Relaxed crystal structures

Mg2W3O8 (P63mc), relaxed in r2SCAN:
{"group": "P6_3mc", "cell": {"a": 5.77, "c": 9.955}, "sites": [["W", "6c", 0.1458, -0.1458, 0.25], ["Mg", "2b", "1/3", "2/3", 0.9461], ["Mg", "2b", "1/3", "2/3", 0.5129], ["O", "2a", 0, 0, 0.3942], ["O", "2b", "1/3", "2/3", 0.144], ["O", "6c", 0.4873, -0.4873, 0.3659], ["O", "6c", 0.1678, -0.1678, 0.632]]}

Mg2Mo3O8 (R3m), relaxed in r2SCAN:
{"group": "R3m", "cell": {"a": 5.768, "c": 15.345}, "sites": [["Mo", "9b", -0.1448, 0.1448, 0], ["Mg", "3a", 0, 0, 0.4671], ["Mg", "3a", 0, 0, 0.8263], ["O", "3a", 0, 0, 0.0929], ["O", "3a", 0, 0, 0.5973], ["O", "9b", 0.5098, -0.5098, 0.0741], ["O", "9b", 0.1558, -0.1558, -0.0809]]}

Mg2Mo3O8 (R3m), relaxed in r2SCAN:
{"group": "R3m", "cell": {"a": 5.777, "c": 15.732}, "sites": [["Mo", "9b", -0.1483, 0.1483, 0], ["Mg", "3a", 0, 0, 0.4624], ["Mg", "3a", 0, 0, 0.212], ["O", "3a", 0, 0, 0.0916], ["O", "3a", 0, 0, 0.5931], ["O", "9b", 0.5036, -0.5036, 0.0633], ["O", "9b", 0.1569, -0.1569, -0.0784]]}

Be2Ge3O8 (P21/c), relaxed in r2SCAN:
{"group": "P2_1/c", "cell": {"a": 5.386, "b": 4.498, "c": 9.529, "beta": 87.27}, "sites": [["Ge", "2a", 0, 0, 0], ["Ge", "4e", 0.2684, 0.0036, 0.2647], ["Be", "4e", 0.2603, 0.4517, 0.0827], ["O", "4e", 0.2442, 0.7998, 0.0936], ["O", "4e", 0.2293, 0.2047, 0.4325], ["O", "4e", 0.0051, 0.2478, 0.1643], ["O", "4e", 0.4636, 0.3011, 0.1764]]}

Zn2W3O8 (P63mc), relaxed in r2SCAN:
{"group": "P6_3mc", "cell": {"a": 5.778, "c": 9.969}, "sites": [["W", "6c", 0.1456, -0.1456, 0.25], ["Zn", "2b", "1/3", "2/3", 0.9481], ["Zn", "2b", "1/3", "2/3", 0.5177], ["O", "2a", 0, 0, 0.3935], ["O", "2b", "1/3", "2/3", 0.1441], ["O", "6c", 0.4884, -0.4884, 0.3644], ["O", "6c", 0.1668, -0.1668, 0.6321]]}

Al2Mo3O8 (P63mc), relaxed in r2SCAN:
{"group": "P6_3mc", "cell": {"a": 5.691, "c": 9.581}, "sites": [["Mo", "6c", 0.1441, -0.1441, 0.25], ["Al", "2b", "1/3", "2/3", 0.9485], ["Al", "2b", "1/3", "2/3", 0.5212], ["O", "2a", 0, 0, 0.3967], ["O", "2b", "1/3", "2/3", 0.1351], ["O", "6c", 0.4925, -0.4925, 0.3876], ["O", "6c", 0.1753, -0.1753, 0.623]]}

Al2Mo3O8 (P63mc), no spin, relaxed in r2SCAN:
{"group": "P6_3mc", "cell": {"a": 5.658, "c": 9.637}, "sites": [["Mo", "6c", 0.1423, -0.1423, 0.25], ["Al", "2b", "1/3", "2/3", 0.9493], ["Al", "2b", "1/3", "2/3", 0.5204], ["O", "2a", 0, 0, 0.3972], ["O", "2b", "1/3", "2/3", 0.1352], ["O", "6c", 0.4925, -0.4925, 0.3852], ["O", "6c", 0.1736, -0.1736, 0.6185]]}

Mg2Ge3O8 (P63mc), relaxed in r2SCAN:
{"group": "P6_3mc", "cell": {"a": 5.749, "c": 9.318}, "sites": [["Ge", "6c", 0.1629, -0.1629, 0.25], ["Mg", "2b", "1/3", "2/3", 0.9234], ["Mg", "2b", "1/3", "2/3", 0.5327], ["O", "2a", 0, 0, 0.3598], ["O", "2b", "1/3", "2/3", 0.1388], ["O", "6c", 0.4805, -0.4805, 0.3652], ["O", "6c", 0.1608, -0.1608, 0.6499]]}

Mg2Ge3O8 (C2/m), relaxed in r2SCAN:
{"group": "C2/m", "cell": {"a": 9.913, "b": 5.691, "c": 4.882, "beta": 102.69}, "sites": [["Mg", "4i", 0.2874, 0, 0.8951], ["Ge", "2a", 0, 0, 0], ["Ge", "4h", 0, 0.2603, 0.5], ["O", "4i", 0.0999, 0, 0.3729], ["O", "4i", 0.3946, 0, 0.5991], ["O", "8j", 0.1135, 0.2262, 0.8698]]}

Mg2Si3O8 (C2/m), relaxed in r2SCAN:
{"group": "C2/m", "cell": {"a": 10.028, "b": 5.433, "c": 4.581, "beta": 109.97}, "sites": [["Mg", "4i", 0.278, 0, 0.8413], ["Si", "2a", 0, 0, 0], ["Si", "4h", 0, 0.2655, 0.5], ["O", "4i", 0.1, 0, 0.4055], ["O", "4i", 0.3946, 0, 0.5584], ["O", "8j", 0.1043, 0.2243, 0.8942]]}

Mg2Mn3O8 (C2/m), relaxed in r2SCAN:
{"group": "C2/m", "cell": {"a": 10.132, "b": 5.66, "c": 4.807, "beta": 108.79}, "sites": [["Mg", "4i", 0.2771, 0, 0.8519], ["Mn", "2a", 0, 0, 0], ["Mn", "4h", 0, 0.2618, 0.5], ["O", "4i", 0.104, 0, 0.4059], ["O", "4i", 0.3928, 0, 0.574], ["O", "8j", 0.1129, 0.2271, 0.8961]]}

Mg2W3O8 (Cm), relaxed in r2SCAN:
{"group": "Cm", "cell": {"a": 10.222, "b": 5.751, "c": 4.987, "beta": 98.38}, "sites": [["W", "2a", 0, 0, 0.041], ["W", "4b", -0.0009, 0.2304, 0.4685], ["Mg", "2a", 0.2784, 0, 0.8746], ["Mg", "2a", 0.7019, 0, 0.0506], ["O", "2a", 0.142, 0, 0.3696], ["O", "2a", 0.8897, 0, 0.6473], ["O", "2a", 0.4028, 0, 0.6115], ["O", "2a", 0.6017, 0, 0.3611], ["O", "4b", 0.1137, 0.2256, 0.8479], ["O", "4b", 0.8663, 0.2361, 0.128]]}

Mg2W3O8 (P213), relaxed in r2SCAN:
{"group": "P2_13", "cell": {"a": 8.501}, "sites": [["W", "12b", 0.3805, 0.592, 0.3752], ["Mg", "4a", 0.225, 0.225, 0.225], ["Mg", "4a", 0.0098, 0.0098, 0.0098], ["O", "4a", 0.3523, 0.3523, 0.3523], ["O", "4a", 0.8744, 0.8744, 0.8744], ["O", "12b", 0.6006, 0.3697, 0.6166], ["O", "12b", 0.1019, 0.1621, 0.854]]}
